Relaxed structures from a DFT study of Cl on C's site in a stack of monoclinic HfO2(001) between Ti3AlC(001) electrodes

They can include metastable forms and reference structures, such as a clean host or a free molecule. Learned potentials proposed many of the starting structures, and made any amorphous part.

A periodic cell (Al24C15ClHf60O120Ti56, net moment 0.2 μB), relaxed in r2SCAN:
276
Lattice="11.465 0 0 0.1213 11.555 0 -0.1703 -0.0264 27.0617" pbc="T T T"
Ti 5.59 3.066 0.028
Al 8.355 8.812 0.024
Al 5.352 11.552 0.034
Ti 2.561 6.03 0.064
Al 11.091 11.544 0.055
Al 8.264 3.059 0.247
Al 5.425 5.754 0.208
Al 2.522 8.762 0.205
Ti 1.033 1.522 1.833
Ti 3.871 1.54 1.897
Ti 1.107 4.358 1.914
Ti 9.692 7.282 1.942
Ti 6.84 10.183 1.855
C 2.431 0.073 1.982
Ti 6.716 1.481 2.028
Ti 3.908 4.366 2.018
Ti 6.884 7.327 1.991
C 5.403 8.718 2.012
C 11.142 8.727 2.029
Ti 4.011 10.195 2.042
Ti 9.69 10.159 1.988
C 8.174 0.067 2.056
Ti 9.627 1.506 2.076
C 11.08 2.949 2.062
C 5.35 2.958 2.125
C 2.514 5.83 2.146
C 8.258 5.847 2.084
Ti 1.049 7.227 2.089
Ti 1.1 10.186 2.085
Ti 6.802 4.42 2.233
Ti 9.718 4.446 2.161
Ti 3.993 7.24 2.158
Ti 8.074 0.016 4.136
Ti 2.448 0.145 4.093
Al 5.303 0.082 4.138
Al 11.019 0.077 4.105
Ti 11.037 8.649 4.124
Al 2.543 8.693 4.127
Al 8.266 8.748 4.133
Ti 5.512 8.786 4.122
Al 2.497 2.932 4.161
Ti 5.266 2.907 4.224
Al 8.186 2.95 4.192
Ti 11.212 2.981 4.156
Ti 2.494 5.657 4.227
Al 5.385 5.803 4.226
Al 11.141 5.827 4.172
Ti 8.314 5.955 4.22
Ti 1.083 10.139 6.048
Ti 3.819 1.454 6.146
Ti 9.588 1.528 6.125
C 2.383 0.024 6.235
C 8.109 0.14 6.22
C 11.082 2.956 6.249
Ti 9.758 4.478 6.241
Ti 3.987 7.247 6.155
C 5.405 8.741 6.203
C 11.137 8.703 6.215
Ti 4.003 10.215 6.161
Ti 9.643 10.153 6.208
Ti 1.007 1.483 6.267
Ti 6.837 4.402 6.257
C 2.616 5.714 6.333
Ti 1.06 7.147 6.27
Ti 6.915 7.383 6.299
Ti 6.572 1.548 6.444
C 8.249 5.851 6.385
Ti 9.669 7.327 6.407
Ti 6.841 10.206 6.413
Ti 4.053 4.193 6.524
Ti 1.198 4.248 6.593
Al 2.552 8.761 7.962
Al 10.959 0.015 8.099
Cl 4.74 2.31 8.141
Al 8.311 2.931 8.08
Al 5.397 5.952 8.078
Al 11.111 5.812 8.245
Ti 5.335 8.566 8.296
Ti 11.331 8.922 8.319
Ti 2.239 11.319 8.296
Ti 8.22 0.194 8.371
Ti 10.891 2.732 8.351
Ti 2.625 6.19 8.433
Al 5.366 11.269 8.403
Ti 8.351 5.592 8.535
Al 8.411 8.862 8.5
Al 1.956 2.724 8.907
Ti 6.151 3.875 9.178
O 2.478 1.065 9.737
O 10.272 5.866 9.937
O 3.111 3.443 10.123
O 5.022 0.082 10.231
O 0.439 2.499 10.223
O 5.642 8.226 10.181
O 7.981 0.653 10.268
O 11.297 8.659 10.25
O 7.474 4.763 10.402
O 2.558 6.75 10.439
Hf 1.83 8.642 10.825
Hf 10.933 4.161 10.944
Hf 6.41 6.483 10.916
Hf 4.015 1.774 10.974
Hf 9.01 10.613 11.038
Hf 7.888 2.599 11.108
Hf 0.891 0.579 11.151
O 5.813 2.717 11.262
Hf 10.13 7.407 11.311
Hf 5.455 9.882 11.282
Hf 3.183 5.082 11.363
O 10.421 0.188 11.636
O 1.196 4.777 11.746
O 8.135 7.134 11.727
O 3.531 9.438 11.665
O 9.701 3.102 12.151
O 5.107 5.478 12.206
O 7.359 10.09 12.175
O 2.769 0.796 12.282
O 0.537 7.659 12.408
O 1.26 10.228 12.45
O 3.612 3.218 12.613
O 10.377 5.621 12.578
O 8.109 1.057 12.701
O 5.87 7.931 12.673
O 9.696 8.922 12.758
O 0.529 1.665 12.992
O 7.426 3.855 13.005
O 5.131 10.901 13.093
O 2.856 6.129 13.203
Hf 10.006 1.263 13.482
Hf 5.48 3.624 13.471
Hf 7.722 8.219 13.492
Hf 3.121 10.494 13.48
Hf 0.831 5.877 13.563
Hf 6.806 -0.004 13.892
Hf 2.235 2.26 13.938
Hf 9.082 4.573 13.877
Hf 4.577 6.912 13.948
Hf 0.025 9.211 13.87
O 5.818 1.775 14.206
O 1.302 4.035 14.323
O 8.25 6.431 14.314
O 3.605 8.685 14.293
O 10.597 11.034 14.307
O 10.014 2.903 14.831
O 7.8 9.842 14.842
O 3.112 0.553 14.899
O 5.489 5.19 14.859
O 0.924 7.513 14.95
O 1.663 10.066 15.138
O 8.495 0.81 15.205
O 3.917 3.149 15.193
O 10.833 5.452 15.179
O 6.28 7.766 15.214
O 10.323 8.821 15.604
O 1.158 1.929 15.749
O 8.07 4.275 15.706
O 3.601 6.617 15.833
O 5.906 11.243 15.755
Hf 4.794 1.457 16.112
Hf 0.246 3.758 16.127
Hf 7.168 6.087 16.148
Hf 2.585 8.377 16.147
Hf 9.492 10.683 16.105
Hf 8.55 2.457 16.516
Hf 6.326 9.414 16.544
Hf 1.645 0.127 16.554
Hf 3.987 4.754 16.561
Hf 10.896 7.084 16.551
O 6.534 2.184 16.881
O 1.978 4.495 16.905
O 4.322 9.141 16.902
O 11.229 11.321 16.939
O 8.897 6.723 16.981
O 3.544 0.421 17.512
O 10.431 2.724 17.462
O 5.887 5.053 17.52
O 1.323 7.345 17.541
O 8.224 9.667 17.502
O 8.839 0.576 17.78
O 4.269 2.873 17.78
O 11.181 5.202 17.802
O 6.628 7.514 17.816
O 2.063 9.805 17.82
O 8.173 3.514 18.342
O 10.52 8.165 18.339
O 1.274 1.125 18.385
O 5.958 10.38 18.404
O 3.627 5.702 18.456
Hf 10.726 0.84 18.739
Hf 6.169 3.17 18.732
Hf 1.613 5.463 18.772
Hf 8.514 7.799 18.783
Hf 3.961 10.089 18.777
Hf 3.015 1.83 19.171
Hf 9.89 4.195 19.156
Hf 5.362 6.486 19.198
Hf 0.787 8.775 19.204
Hf 7.702 11.104 19.173
O 6.65 1.361 19.535
O 2.008 3.592 19.504
O 4.36 8.254 19.544
O 11.373 10.606 19.62
O 9.071 6.05 19.68
O 10.773 2.51 20.034
O 3.909 0.153 20.132
O 1.678 7.094 20.142
O 6.283 4.787 20.165
O 8.588 9.423 20.152
O 9.264 0.416 20.37
O 4.698 2.748 20.351
O 7.031 7.364 20.422
O 0.148 5.036 20.452
O 2.468 9.654 20.537
O 8.796 3.858 20.947
O 11.147 8.419 21.005
O 6.646 10.81 21.003
O 1.964 1.485 21.062
O 4.375 6.188 21.068
Hf 5.535 1.019 21.337
Hf 1.004 3.309 21.34
Hf 7.926 5.665 21.442
Hf 3.402 7.952 21.442
Hf 10.295 10.295 21.403
Hf 9.238 2.054 21.721
Hf 4.857 4.332 21.799
Hf 0.235 6.648 21.827
Hf 7.107 9.006 21.835
Hf 2.465 11.237 21.919
O 2.802 3.954 22.114
O 7.282 1.638 22.232
O 5.096 8.739 22.213
O 0.513 10.898 22.38
O 11.133 2.279 22.509
O 9.735 5.967 22.505
O 2.107 6.857 22.679
O 4.241 0.032 22.78
O 6.682 4.646 22.832
O 9.069 9.228 22.765
O 9.558 0.232 22.945
O 5.03 2.456 22.902
O 7.429 7.2 22.979
O 0.537 4.722 23.144
O 2.845 9.33 23.298
O 8.854 3.145 23.578
O 11.326 7.767 23.618
O 4.432 5.307 23.677
O 6.78 10.078 23.679
O 1.935 0.717 23.854
Hf 2.483 4.862 23.935
Hf -0.072 0.846 23.974
Hf 6.972 2.529 24.098
Hf 9.312 7.375 24.058
Hf 4.799 9.779 24.116
Hf 3.771 1.571 24.331
Hf 10.301 4.297 24.297
Hf 6.139 6.17 24.431
Hf 8.651 10.667 24.385
Hf 1.619 8.126 24.51
O 5.327 7.973 24.881
O 7.62 0.806 24.974
O 2.647 3.19 25.031
O 8.181 5.95 25.016
O 11.117 2.59 25.064
O 2.234 6.372 25.194
O 5.351 2.346 25.32
O 10.572 11.216 25.306
O 9.024 8.844 25.424
O 4.275 11.432 25.421
Ti 5.144 8.46 26.92
Ti 7.873 0.334 27.009
Al 2.387 2.986 26.962
Ti 10.846 2.99 26.975
Ti 7.982 5.646 26.982
Al 10.877 5.773 26.988
Ti 11.018 8.666 26.996
Ti 2.495 11.385 26.951
